Relaxed structures: FrNaH2

One point defect at a time was put into FrNaH2: H vacancy (4-fold site); Na vacancy; H interstitial. The perfect cell has 32 atoms. Its lattice was held, and the atoms relaxed.

FrNaH2 (P4/nmm), relaxed in r2SCAN:
{"group": "P4/nmm", "origin": 2, "cell": {"a": 4.554, "c": 9.045}, "sites": [["Fr", "2c", 0.25, 0.25, 0.3193], ["H", "2a", 0.25, 0.75, 0], ["H", "2c", 0.25, 0.25, 0.6715], ["Na", "2c", 0.25, 0.25, 0.9215]]}

FrNaH2 (P4/nmm), relaxed in PBEsol:
{"group": "P4/nmm", "origin": 2, "cell": {"a": 4.495, "c": 8.9}, "sites": [["Fr", "2c", 0.25, 0.25, 0.3195], ["H", "2a", 0.25, 0.75, 0], ["H", "2c", 0.25, 0.25, 0.667], ["Na", "2c", 0.25, 0.25, 0.9195]]}

FrNaH2 (P4/nmm), relaxed in r2SCAN+rVV10:
{"group": "P4/nmm", "origin": 2, "cell": {"a": 4.512, "c": 8.927}, "sites": [["Fr", "2c", 0.25, 0.25, 0.3195], ["H", "2a", 0.25, 0.75, 0], ["H", "2c", 0.25, 0.25, 0.6699], ["Na", "2c", 0.25, 0.25, 0.9211]]}

A neutral H vacancy (4-fold site) in FrNaH2 (P4/nmm), 32-atom cell, spin-polarized, relaxed in r2SCAN:
{"group": "I-4m2", "cell": {"a": 9.108, "c": 18.09}, "sites": [["Fr", "8i", 0, 0.2487, 0.3395], ["Fr", "8i", 0, 0.2528, 0.8385], ["H", "2b", 0, 0, 0.5], ["H", "4f", 0, 0.5, 0.0004], ["H", "8g", 0.2491, 0.2491, 0], ["H", "8i", 0, 0.249, 0.6634], ["H", "8i", 0, 0.2522, 0.1653], ["Na", "8i", 0, 0.2491, 0.5392], ["Na", "8i", 0, 0.2577, 0.041]]}

A neutral H vacancy (4-fold site) in FrNaH2 (P4/nmm), 32-atom cell, spin-polarized, relaxed in PBEsol:
{"group": "I-4m2", "cell": {"a": 8.989, "c": 17.8}, "sites": [["Fr", "8i", 0, 0.2492, 0.8395], ["Fr", "8i", 0, 0.2535, 0.3381], ["H", "2a", 0, 0, 0], ["H", "4f", 0, 0.5, 0.5], ["H", "8g", 0.2476, 0.2476, 0.5], ["H", "8i", 0, 0.2479, 0.1654], ["H", "8i", 0, 0.251, 0.6672], ["Na", "8i", 0, 0.2494, 0.0402], ["Na", "8i", 0, 0.257, 0.542]]}

A neutral H vacancy (4-fold site) in FrNaH2 (P4/nmm), 32-atom cell, spin-polarized, relaxed in r2SCAN+rVV10:
{"group": "I-4m2", "cell": {"a": 9.024, "c": 17.854}, "sites": [["Fr", "8i", 0, 0.2487, 0.3394], ["Fr", "8i", 0, 0.253, 0.8383], ["H", "2b", 0, 0, 0.5], ["H", "4f", 0, 0.5, 0.0002], ["H", "8g", 0.2489, 0.2489, 0], ["H", "8i", 0, 0.2488, 0.6641], ["H", "8i", 0, 0.2518, 0.166], ["Na", "8i", 0, 0.2492, 0.5393], ["Na", "8i", 0, 0.2571, 0.0411]]}

A neutral Na vacancy in FrNaH2 (P4/nmm), 32-atom cell, spin-polarized, relaxed in r2SCAN (doubtful: the cell's symmetry or starting geometry may have kept it from a lower structure):
{"group": "I4mm", "cell": {"a": 9.108, "c": 18.09}, "sites": [["Fr", "2a", 0, 0, 0.1497], ["Fr", "2a", 0, 0, 0.6468], ["Fr", "4b", 0, 0.5, 0.163], ["Fr", "8c", 0.2413, 0.2413, 0.3403], ["H", "2a", 0, 0, 0.3136], ["H", "2a", 0, 0, 0.8299], ["H", "4b", 0, 0.5, 0.3386], ["H", "8c", 0.2473, 0.2473, 0.1647], ["H", "8d", 0, 0.2436, 0.9966], ["H", "8d", 0, 0.2754, 0.513], ["Na", "2a", 0, 0, 0.9532], ["Na", "4b", 0, 0.5, 0.4622], ["Na", "8c", 0.2471, 0.2471, 0.5403]]}

A neutral Na vacancy in FrNaH2 (P4/nmm), 32-atom cell, spin-polarized, relaxed in PBEsol (doubtful: the cell's symmetry or starting geometry may have kept it from a lower structure):
{"group": "I4mm", "cell": {"a": 8.989, "c": 17.8}, "sites": [["Fr", "2a", 0, 0, 0.15], ["Fr", "2a", 0, 0, 0.6468], ["Fr", "4b", 0, 0.5, 0.1622], ["Fr", "8c", 0.2407, 0.2407, 0.34], ["H", "2a", 0, 0, 0.3144], ["H", "2a", 0, 0, 0.8272], ["H", "4b", 0, 0.5, 0.336], ["H", "8c", 0.2468, 0.2468, 0.1669], ["H", "8d", 0, 0.2439, 0.9963], ["H", "8d", 0, 0.2739, 0.5136], ["Na", "2a", 0, 0, 0.952], ["Na", "4b", 0, 0.5, 0.4612], ["Na", "8c", 0.2473, 0.2473, 0.5409]]}

A neutral Na vacancy in FrNaH2 (P4/nmm), 32-atom cell, spin-polarized, relaxed in r2SCAN+rVV10 (doubtful: the cell's symmetry or starting geometry may have kept it from a lower structure):
{"group": "I4mm", "cell": {"a": 9.024, "c": 17.854}, "sites": [["Fr", "2a", 0, 0, 0.1499], ["Fr", "2a", 0, 0, 0.6469], ["Fr", "4b", 0, 0.5, 0.1629], ["Fr", "8c", 0.2414, 0.2414, 0.3406], ["H", "2a", 0, 0, 0.3149], ["H", "2a", 0, 0, 0.8289], ["H", "4b", 0, 0.5, 0.3376], ["H", "8c", 0.2472, 0.2472, 0.1657], ["H", "8d", 0, 0.2443, 0.9967], ["H", "8d", 0, 0.2729, 0.5122], ["Na", "2a", 0, 0, 0.9534], ["Na", "4b", 0, 0.5, 0.4621], ["Na", "8c", 0.247, 0.247, 0.5401]]}

A neutral H interstitial in FrNaH2 (P4/nmm), 32-atom cell, spin-polarized, relaxed in r2SCAN (doubtful: the cell's symmetry or starting geometry may have kept it from a lower structure):
{"group": "I-4m2", "cell": {"a": 9.108, "c": 18.09}, "sites": [["Fr", "8i", 0, 0.2413, 0.1565], ["Fr", "8i", 0, 0.249, 0.6603], ["H", "2a", 0, 0, 0], ["H", "2b", 0, 0, 0.5], ["H", "2c", 0, 0.5, 0.25], ["H", "4f", 0, 0.5, 0.5], ["H", "8g", 0.2499, 0.2499, 0], ["H", "8i", 0, 0.2541, 0.3348], ["H", "8i", 0, 0.2557, 0.8362], ["Na", "8i", 0, 0.2511, 0.4605], ["Na", "8i", 0, 0.2521, 0.9608]]}

A neutral H interstitial in FrNaH2 (P4/nmm), 32-atom cell, spin-polarized, relaxed in PBEsol (doubtful: the cell's symmetry or starting geometry may have kept it from a lower structure):
{"group": "I-4m2", "cell": {"a": 8.989, "c": 17.8}, "sites": [["Fr", "8i", 0, 0.2432, 0.1575], ["Fr", "8i", 0, 0.2492, 0.6601], ["H", "2a", 0, 0, 0], ["H", "2b", 0, 0, 0.5], ["H", "2c", 0, 0.5, 0.25], ["H", "4f", 0, 0.5, 0.5001], ["H", "8g", 0.2498, 0.2498, 0.5], ["H", "8i", 0, 0.2537, 0.3326], ["H", "8i", 0, 0.257, 0.8336], ["Na", "8i", 0, 0.2507, 0.9597], ["Na", "8i", 0, 0.2509, 0.4598]]}

A neutral H interstitial in FrNaH2 (P4/nmm), 32-atom cell, spin-polarized, relaxed in r2SCAN+rVV10 (doubtful: the cell's symmetry or starting geometry may have kept it from a lower structure):
{"group": "I-4m2", "cell": {"a": 9.024, "c": 17.854}, "sites": [["Fr", "8i", 0, 0.2407, 0.1565], ["Fr", "8i", 0, 0.2487, 0.6604], ["H", "2a", 0, 0, 0], ["H", "2b", 0, 0, 0.5], ["H", "2c", 0, 0.5, 0.25], ["H", "4f", 0, 0.5, 0], ["H", "8g", 0.25, 0.25, 0], ["H", "8i", 0, 0.2547, 0.3338], ["H", "8i", 0, 0.2564, 0.8354], ["Na", "8i", 0, 0.2511, 0.4602], ["Na", "8i", 0, 0.2521, 0.9606]]}
